Relaxed crystal structures

MnAlGe (Fdd2), relaxed in r2SCAN:
{"group": "Fdd2", "cell": {"a": 4.717, "b": 8.758, "c": 8.088}, "sites": [["Mn", "8a", 0, 0, 0], ["Al", "8a", 0, 0, 0.3327], ["Ge", "8a", 0, 0, 0.6771]]}

Mn2Co3Al (Cmmm), relaxed in r2SCAN:
{"group": "Cmmm", "cell": {"a": 3.992, "b": 11.992, "c": 2.856}, "sites": [["Mn", "4i", 0, 0.3348, 0], ["Co", "2c", 0.5, 0, 0.5], ["Co", "4j", 0, 0.1685, 0.5], ["Al", "2a", 0, 0, 0]]}

Mn2Fe3Al (Cmmm), relaxed in r2SCAN:
{"group": "Cmmm", "cell": {"a": 3.545, "b": 11.084, "c": 3.82}, "sites": [["Mn", "4i", 0, 0.3316, 0], ["Fe", "2c", 0.5, 0, 0.5], ["Fe", "4j", 0, 0.1611, 0.5], ["Al", "2a", 0, 0, 0]]}

Mn2Fe3Al (P2/m), relaxed in PBEsol:
{"group": "P2/m", "cell": {"a": 4.077, "b": 2.626, "c": 6.113, "beta": 104.17}, "sites": [["Mn", "2m", 0.1146, 0, 0.347], ["Fe", "1b", 0, 0.5, 0], ["Fe", "2n", 0.3763, 0.5, 0.6604], ["Al", "1d", 0.5, 0, 0]]}

Mn5Si3 (P63/mcm), relaxed in r2SCAN:
{"group": "P6_3/mcm", "cell": {"a": 6.961, "c": 4.822}, "sites": [["Mn", "4d", "1/3", "2/3", 0], ["Mn", "6g", 0.2429, 0, 0.25], ["Si", "6g", 0.5999, 0, 0.25]]}

Mn2Co3Al (P-3m1), relaxed in r2SCAN:
{"group": "P-3m1", "cell": {"a": 4.006, "c": 4.91}, "sites": [["Al", "1a", 0, 0, 0], ["Mn", "2d", "1/3", "2/3", 0.3278], ["Co", "1b", 0, 0, 0.5], ["Co", "2d", "1/3", "2/3", 0.826]]}
